Relaxed surfaces of Ca8Hf3GeO16 (P21/m)

Miller indices refer to the conventional cell with roughly a = 11.4 Å, b = 6.6 Å, c = 11.0 Å, beta = 119.3°. A slab's termination, or an adsorbate's site, needn't be the most stable one. Unless it was free, the lattice is the bulk crystal's, which may come from another functional.

A (21-1) slab (48 Ca, 6 Ge, 18 Hf and 96 O atoms), relaxed in r2SCAN:
168
Lattice="12.8641 0 0 1.2614 13.0784 0 0 0 27.4021" pbc="T T F"
Ca 9.474 0.48 7.583
Ca 5.923 3.094 7.592
Ca 3.911 7.173 7.615
O 7.407 1.44 7.655
O 5.553 5.51 7.721
Ca 13.07 9.739 7.664
O 12.258 11.877 7.661
O 1.78 8.071 7.772
O 5.739 8.469 8.23
O 8.038 4.425 8.25
O 2.116 11.157 8.308
O 9.224 11.665 8.278
O 4.683 1.099 8.416
O 11.46 1.544 8.378
O 2.387 5.315 8.426
O 11.861 7.709 8.466
Hf 13.88 12.833 8.507
Ge 7.072 5.878 8.61
Hf 0.757 6.505 8.632
O 8.361 7.116 8.624
Ca 7.895 9.507 8.643
Hf 7.692 12.937 8.585
O 1.433 0.837 8.713
O 6.499 11.358 8.735
O 12.432 4.881 8.806
Ca 10.189 5.489 8.846
Ca 4.305 12.146 8.751
Ca 1.133 3.124 8.934
Ca 7.967 2.667 9.71
Ca 10.982 11.439 9.708
O 5.706 3.277 9.825
Ca 4.217 5.062 9.775
Ca 2.315 9.387 9.752
O 9.267 0.724 9.887
O 3.882 7.489 9.949
Ge 5.24 8.675 9.903
O 12.81 9.907 9.942
O 4.374 10.193 10.192
O 6.544 5.955 10.299
Hf 4.554 1.684 10.422
Hf 11.001 1.739 10.376
O 13.36 12.905 10.421
O 6.321 0.357 10.502
O 9.995 3.562 10.53
O 13.537 7.025 10.546
Hf 11.666 8.266 10.453
O 2.89 2.93 10.554
O 9.946 9.432 10.551
O 6.752 8.952 10.831
O 12.768 2.617 10.915
O 10.624 6.558 10.927
O 4.768 13.077 10.937
Ca 1.354 0.796 11.145
Ca 8.35 7.21 11.107
Ca 6.286 11.324 11.127
Ca 12.29 4.888 11.2
Ca 8.171 0.293 11.896
Ca 6.231 4.373 11.901
Ca 2.584 6.936 11.895
Ca 13.347 11.052 11.875
O 7.663 2.577 12.039
O 4.037 5.162 12.061
O 2.155 9.321 12.11
O 11.078 11.693 12.078
O 10.434 1.673 12.484
O 4.668 2.222 12.497
Hf 2.964 3.499 12.648
Hf 9.378 3.504 12.627
O 11.768 8.812 12.553
Hf 10.004 10.041 12.639
O 1.216 4.71 12.726
O 8.289 5.354 12.75
O 8.239 11.254 12.723
O 2.414 12.145 12.698
O 4.558 8.131 12.831
Ge 3.649 9.641 13.044
O 8.918 8.362 13.136
O 5.045 10.783 13.109
O 1.919 1.838 13.194
O 11.105 4.445 13.161
Ca 3.43 0.074 13.307
Ca 12.544 2.583 13.284
Ca 6.67 8.968 13.333
Ca 10.605 6.724 13.36
Ca 6.463 2.083 14.042
Ca 4.524 6.224 14.118
Ca 13.638 8.733 14.095
Ca 11.659 12.917 14.069
O 5.963 4.362 14.241
O 2.285 6.969 14.208
O 8.15 0.445 14.266
O 13.284 11.103 14.293
Ge 1.816 12.244 14.358
O 12.51 0.676 14.571
O 8.779 3.453 14.652
O 2.988 4.097 14.676
O 3.051 9.74 14.704
O 10.091 10.631 14.679
Hf 1.24 5.308 14.754
Hf 7.69 5.303 14.775
Hf 8.325 11.845 14.763
O 6.561 13.073 14.849
O 12.4 6.585 14.905
O 6.634 7.134 14.918
O 13.031 3.645 15.341
O 7.252 10.192 15.324
O 3.31 12.564 15.292
O 9.405 6.23 15.363
Ca 1.62 1.871 15.507
Ca 10.837 4.434 15.501
Ca 8.897 8.514 15.506
Ca 4.982 10.833 15.527
Ca 4.777 3.919 16.202
Ca 8.718 1.597 16.295
Ca 2.85 8.011 16.257
Ca 12.043 10.561 16.275
O 6.444 2.249 16.475
O 4.3 6.19 16.487
O 13.562 8.809 16.465
O 11.577 12.933 16.571
O 1.314 5.877 16.848
Hf 5.402 0.541 16.949
O 3.531 1.782 16.856
O 7.073 5.245 16.872
O 10.747 8.45 16.9
O 8.383 12.454 16.851
Hf 6.067 7.068 17.026
Hf 12.514 7.123 16.98
O 4.97 8.981 16.981
O 10.524 2.852 17.103
O 13.955 11.693 17.21
Ge 11.828 0.132 17.499
O 0.322 1.318 17.453
O 7.801 8.083 17.515
O 5.519 11.978 17.46
Ca 12.851 3.745 17.628
O 11.362 5.53 17.577
Ca 9.101 6.14 17.692
Ca 7.347 10.446 17.694
Ca 3.15 12.498 17.65
Ca 3.071 5.683 18.468
Ca 6.879 3.318 18.556
O 4.636 3.926 18.596
O 2.771 7.97 18.689
Ca 1.16 9.74 18.651
O 11.83 10.527 18.668
O 8.707 1.691 18.778
Hf 3.447 2.302 18.77
Ge 9.996 2.929 18.792
Hf 10.637 8.948 18.817
Ca 10.434 12.378 18.759
O 5.207 1.098 18.936
Hf 4.449 9.052 18.895
O 1.817 3.492 18.976
O 5.608 7.263 19.024
O 12.384 7.708 18.986
O 9.105 10.22 19.125
O 3.35 10.729 19.094
O 11.328 0.338 19.172
O 9.03 4.382 19.152
O 2.424 0.735 19.63
O 11.515 3.297 19.682
O 9.661 7.367 19.747
O 6.071 10.008 19.741
Ca 5.259 12.146 19.738
Ca 0.293 1.634 19.787
Ca 11.145 5.713 19.81
Ca 7.594 8.327 19.819

A (21-1) slab (48 Ca, 6 Ge, 18 Hf and 96 O atoms), relaxed in r2SCAN with the first 56 atoms held:
168
Lattice="12.8641 0 0 1.2614 13.0784 0 0 0 27.3751" pbc="T T F"
Ca 2.187 9.264 11.844
Ca 11.09 11.53 11.838
Ca 7.88 2.589 11.873
Ca 4.145 5.099 11.871
O 9.338 0.741 12.038
O 5.64 3.326 11.992
O 12.773 9.864 12.048
O 3.789 7.458 12.085
Ge 5.208 8.571 12.254
O 6.361 0.435 12.503
O 6.417 6.103 12.47
O 13.457 6.973 12.509
O 4.315 10.094 12.484
O 13.417 12.899 12.488
Hf 4.623 1.665 12.598
Hf 11.063 1.664 12.606
Hf 11.694 8.203 12.606
O 2.895 2.916 12.726
O 9.988 3.505 12.711
O 9.938 9.441 12.702
O 6.735 8.922 13.149
O 12.79 2.587 13.175
O 10.617 6.546 13.162
O 4.842 13.067 13.198
Ca 1.376 0.762 13.356
Ca 12.306 4.882 13.371
Ca 8.329 7.166 13.386
Ca 6.366 11.336 13.366
Ca 8.139 0.277 14.004
Ca 6.205 4.398 14.019
Ca 2.476 6.901 14.009
Ca 13.378 11.072 13.989
O 7.655 2.572 14.2
O 4.001 5.171 14.177
O 2.108 9.316 14.226
O 11.09 11.692 14.213
O 4.686 2.243 14.649
O 10.457 1.655 14.665
O 11.769 8.797 14.673
Hf 2.958 3.494 14.777
Hf 9.382 3.496 14.769
Hf 10.012 10.034 14.769
O 1.22 4.725 14.872
O 8.29 5.339 14.887
O 4.528 8.144 14.891
O 8.249 11.265 14.866
O 2.425 12.135 14.906
Ge 3.634 9.666 15.121
O 11.107 4.418 15.337
O 8.933 8.374 15.327
O 5.053 10.78 15.29
O 1.941 1.833 15.383
Ca 3.436 0.06 15.505
Ca 12.565 2.571 15.503
Ca 10.616 6.708 15.537
Ca 6.655 8.973 15.531
Ca 7.588 1.358 7.629
Ca 5.614 5.302 7.586
Ca 1.857 7.888 7.637
Ca 12.392 11.73 7.589
O 3.437 6.198 7.731
O 1.069 10.046 7.665
O 10.338 12.732 7.691
O 6.97 3.52 7.846
O 7.8 5.976 7.904
O 10.898 9.911 8.226
O 9.481 2.829 8.35
O 3.819 9.309 8.286
O 3.903 3.373 8.388
O 0.642 5.909 8.429
O 7.596 12.363 8.431
O 1.588 12.797 8.386
Ge 8.523 4.4 8.509
Hf 2.694 10.975 8.517
Hf 9.327 11.105 8.528
Hf 2.354 4.642 8.568
Ca 9.353 7.513 8.631
O 8.107 9.498 8.713
O 4.371 12.058 8.733
O 1.131 3.049 8.788
Ca 5.95 10.339 8.82
Ca 2.678 1.259 8.875
Ca 11.745 3.691 8.881
O 10.108 5.301 8.903
Ca 9.633 0.885 9.682
Ca 5.69 3.068 9.703
Ca 4.007 7.491 9.66
Ca 12.622 9.586 9.673
O 7.385 1.469 9.899
O 5.503 5.651 9.879
O 1.625 8.082 9.91
O 12.224 11.991 9.876
O 7.916 4.467 10.385
Hf 13.348 6.439 10.428
O 2.192 11.09 10.437
Hf 7.523 12.917 10.435
Hf 13.954 12.979 10.383
O 4.55 1.055 10.54
O 11.656 1.728 10.535
O 2.324 5.176 10.484
O 9.267 11.578 10.451
O 11.62 7.598 10.565
O 5.842 8.488 10.581
Ge 6.982 6.018 10.784
O 8.394 7.104 10.836
O 1.586 0.792 10.932
O 12.335 4.73 10.965
O 6.502 11.252 10.986
Ca 8.015 9.457 11.097
Ca 4.326 12.045 11.142
Ca 1.091 3.051 11.187
Ca 10.13 5.418 11.162
Ca 6.49 2.109 16.188
Ca 4.517 6.193 16.233
Ca 11.576 12.82 16.213
Ca 13.692 8.781 16.278
O 8.11 0.429 16.41
O 5.995 4.367 16.443
O 2.34 6.986 16.389
O 13.313 11.133 16.539
Ge 1.861 12.22 16.591
O 8.789 3.432 16.84
O 3.031 4.104 16.835
O 3 9.75 16.794
O 10.086 10.64 16.81
Hf 1.32 5.321 16.94
O 12.44 6.66 16.924
O 6.65 7.147 16.938
Hf 8.358 11.799 16.948
O 6.519 13.062 16.892
O 12.53 0.693 16.99
Hf 7.752 5.259 16.992
O 13.06 3.69 17.476
O 9.483 6.246 17.499
O 7.217 10.156 17.465
O 3.339 12.587 17.496
Ca 1.891 2.092 17.672
Ca 10.812 4.274 17.693
Ca 9.084 8.652 17.702
Ca 4.835 10.747 17.715
Ca 8.7 1.468 18.494
Ca 4.903 3.9 18.501
O 11.599 12.937 18.473
O 6.45 2.11 18.587
O 4.471 6.18 18.643
Ca 2.892 7.899 18.555
O 13.599 8.74 18.662
Ca 12.353 10.725 18.744
Hf 5.227 0.518 18.807
Hf 12.379 7.133 18.847
Ge 11.922 0.759 18.866
O 1.247 5.874 18.944
Hf 6.148 7.263 18.858
O 8.2 12.329 18.946
O 3.678 1.786 18.987
O 10.964 2.33 19.025
O 7.255 5.441 18.989
O 10.808 8.327 19.149
O 5.023 8.929 19.089
O 0.61 1.639 19.529
O 13.907 12.262 19.471
O 5.406 12.039 19.644
Ca 12.857 3.801 19.746
O 11.369 5.506 19.684
O 7.773 8.192 19.71
Ca 6.985 10.35 19.738
Ca 9.314 6.508 19.786
Ca 3.228 12.936 19.789

A (11-1) slab (32 Ca, 4 Ge, 12 Hf and 64 O atoms), relaxed in r2SCAN:
112
Lattice="11.3662 0 0 -5.2498 11.7441 0 0 0 25.0078" pbc="T T F"
O 10.349 0.901 7.544
O 2.039 10.087 7.538
O -0.713 3.868 7.633
O 2.085 6.94 7.742
Ca 2.98 0.972 7.77
Ca 6.23 6.72 7.899
Ca 8.183 0.334 7.998
O 5.145 0.785 7.988
Ca 0.054 6.038 8.082
O 3.639 3.055 8.197
O 8.424 6.543 8.229
O 6.858 8.858 8.193
Ge -0.431 2.33 8.401
O 7.558 2.529 8.449
Hf 2.841 8.594 8.499
Ca 6.264 11.015 8.646
Hf 5.587 2.613 8.659
Ca 3.342 5.289 8.665
O -0.602 8.31 8.665
Hf -2.586 8.441 8.749
Ca 0.215 10.5 8.912
O 1.117 1.571 9.023
Ca 8.774 4.402 8.99
O 5.777 4.772 9.002
O -2.411 10.655 9.023
O 4.43 7.39 9.138
O 4.198 10.258 9.374
O 1.357 4.642 9.475
O 10.076 2.49 9.958
O 7.094 0.085 10.182
O -0.959 5.732 10.341
O 2.011 8.823 10.311
Ca 2.7 2.843 10.382
Ca 5.877 8.629 10.477
O 5.34 2.571 10.622
O -2.891 8.426 10.706
Ca 8.052 2.08 10.832
Ca -0.05 7.964 10.933
Ge 0.497 4.925 10.98
O 3.667 4.852 11.049
O -4.644 10.769 10.961
Hf 5.685 4.668 11.13
Hf 3.127 10.548 11.107
Hf -2.601 10.567 11.14
O 7.719 4.351 11.221
Ca 0.09 1.285 11.348
O -0.596 10.211 11.32
Ca 3.357 7.123 11.434
O 2.874 0.8 11.724
O 5.904 6.642 11.732
Ca 5.462 0.588 11.819
Ca -2.716 6.352 11.802
O 0.949 3.455 11.907
O 1.27 6.245 11.88
O 9.379 0.389 12.045
O 4.295 9.164 12.07
O 7.071 1.933 12.937
O 1.987 10.709 12.963
O -1.27 4.853 13.127
O -0.949 7.642 13.101
Ca 2.716 4.746 13.206
Ca 5.904 10.509 13.189
O 5.462 4.456 13.276
O -2.874 10.298 13.283
Ca 8.009 3.974 13.574
O 0.596 0.887 13.688
Ca -0.09 9.813 13.66
O 3.648 6.746 13.786
Hf 2.601 0.531 13.867
Hf 8.239 0.55 13.901
Hf 5.681 6.43 13.877
O 4.644 0.329 14.047
Ge -0.497 6.172 14.028
O 7.699 6.245 13.958
Ca 0.05 3.134 14.075
Ca 3.314 9.018 14.176
O 2.891 2.672 14.301
O 6.026 8.527 14.386
Ca 5.489 2.468 14.531
Ca -2.7 8.255 14.626
O 9.355 2.275 14.697
O 0.959 5.366 14.667
O 4.272 11.013 14.826
O 1.291 8.608 15.05
O -1.357 6.456 15.533
O 7.168 0.84 15.634
O 6.936 3.708 15.87
O 2.411 0.443 15.985
O 5.59 6.326 16.006
Ca 2.592 6.696 16.018
O -1.117 9.526 15.985
Ca -0.215 0.597 16.096
Hf 2.586 2.657 16.258
O 0.602 2.787 16.343
Ca 8.024 5.809 16.343
Hf 5.779 8.484 16.349
Ca 5.102 0.083 16.362
Hf 8.525 2.503 16.508
O 3.808 8.569 16.559
Ge 0.431 8.768 16.607
O 4.508 2.24 16.815
O 2.942 4.555 16.779
O 7.727 8.043 16.811
Ca -0.054 5.06 16.926
O 6.221 10.313 17.02
Ca 3.184 10.763 17.009
Ca 5.137 4.378 17.108
Ca -2.98 10.126 17.237
O 9.281 4.158 17.265
O 0.713 7.23 17.375
O 9.327 1.011 17.469
O 1.017 10.197 17.464

A (110) slab (32 Ca, 4 Ge, 12 Hf and 64 O atoms), relaxed in r2SCAN:
112
Lattice="11.0472 0 0 5.4014 11.9774 0 0 0 25.1087" pbc="T T F"
O 1.706 0.09 7.579
O 9.896 6.057 7.617
Ca 5.747 3.197 7.69
Ca 13.999 9.401 7.814
O 1.699 3.331 7.865
O 7.964 3.391 7.927
O 5.169 9.549 7.906
Ca 10.615 3.946 8.034
O 9.831 9.184 7.978
Ca 7.728 9.948 7.973
O 6.359 1.079 8.091
O 3.76 7.247 8.179
O 7.053 7.639 8.5
Hf 2.415 1.61 8.584
O 10.245 1.714 8.636
Hf 10.697 7.523 8.623
Hf 8.262 1.548 8.652
Ca 3.037 4.985 8.67
Ge 5.332 7.943 8.69
Ca 11.095 10.914 8.716
Ca 7.998 5.528 8.813
O 5.613 5.102 8.926
O 13.914 11.371 9.018
Ca 5.328 11.564 9.007
O 4.032 2.779 9.085
O 12.306 8.778 9.123
O 12.096 5.945 9.483
O 9.199 11.954 9.452
O 6.953 10.269 10.207
O 9.713 4.275 10.256
O 1.679 1.384 10.428
Ca 5.442 1.452 10.386
O 9.832 7.303 10.413
O 5.067 8.033 10.432
Ca 13.808 7.539 10.496
O 7.927 1.638 10.6
Ge 5.483 5.108 10.703
Ca 7.646 8.129 10.8
Ca 10.668 2.214 10.898
O 3.739 5.415 11.006
O 11.629 11.284 10.972
Hf 10.995 5.581 11.174
O 7.057 5.819 11.192
Hf 13.64 11.527 11.157
Hf 8.165 11.592 11.174
O 15.633 11.887 11.311
O 5.668 3.493 11.388
Ca 11.215 9.073 11.532
Ca 3.19 3.127 11.577
Ca 7.997 3.672 11.81
O 13.868 9.575 11.846
Ca 5.311 9.758 11.875
O 12.044 4.016 12.088
O 12.184 6.996 12.131
O 9.165 10.004 12.084
O 3.936 1.043 12.153
O 9.666 2.45 12.978
O 9.806 5.431 13.021
O 6.867 8.403 12.955
O 7.04 11.419 13.025
Ca 10.893 11.665 13.234
Ca 2.805 5.774 13.298
O 13.383 11.848 13.262
Ca 7.612 6.319 13.531
Ca 10.635 0.373 13.577
O 5.135 5.953 13.721
O 11.619 9.536 13.798
O 3.746 3.627 13.916
Hf 10.855 3.866 13.934
Hf 8.039 9.832 13.935
Hf 13.612 9.897 13.951
O 7.064 4.031 14.102
O 4.575 10.14 14.137
Ca 11.182 7.232 14.21
Ca 3.157 1.317 14.308
Ge 5.32 4.338 14.406
O 13.923 7.809 14.508
Ca 8.042 1.907 14.613
O 5.736 1.413 14.676
O 0.971 2.143 14.695
Ca 5.361 7.995 14.723
O 9.124 8.062 14.681
O 12.137 5.172 14.853
O 9.251 11.155 14.902
O 9.754 3.502 15.626
O 7.005 9.469 15.657
O 9.544 0.668 15.986
O 6.771 6.667 16.024
Ca 10.876 9.86 16.102
O 13.337 10.053 16.091
O 5.189 4.344 16.183
Ca 2.805 3.918 16.296
Ge 5.47 1.503 16.419
Ca 7.766 4.462 16.439
Ca 5.11 10.509 16.393
Hf 11.153 1.924 16.486
O 11.605 7.733 16.473
Hf 8.387 7.837 16.525
Hf 13.588 7.898 16.456
O 3.75 1.807 16.608
O 7.043 2.199 16.93
O 4.444 8.368 17.018
O 0.972 0.263 17.13
Ca 11.235 5.5 17.075
Ca 8.477 11.475 17.135
O 2.839 6.056 17.181
O 9.104 6.115 17.243
O 11.035 11.875 17.203
Ca 7.851 0.045 17.295
Ca 5.055 6.249 17.419
O 11.954 3.389 17.491
O 9.097 9.356 17.53
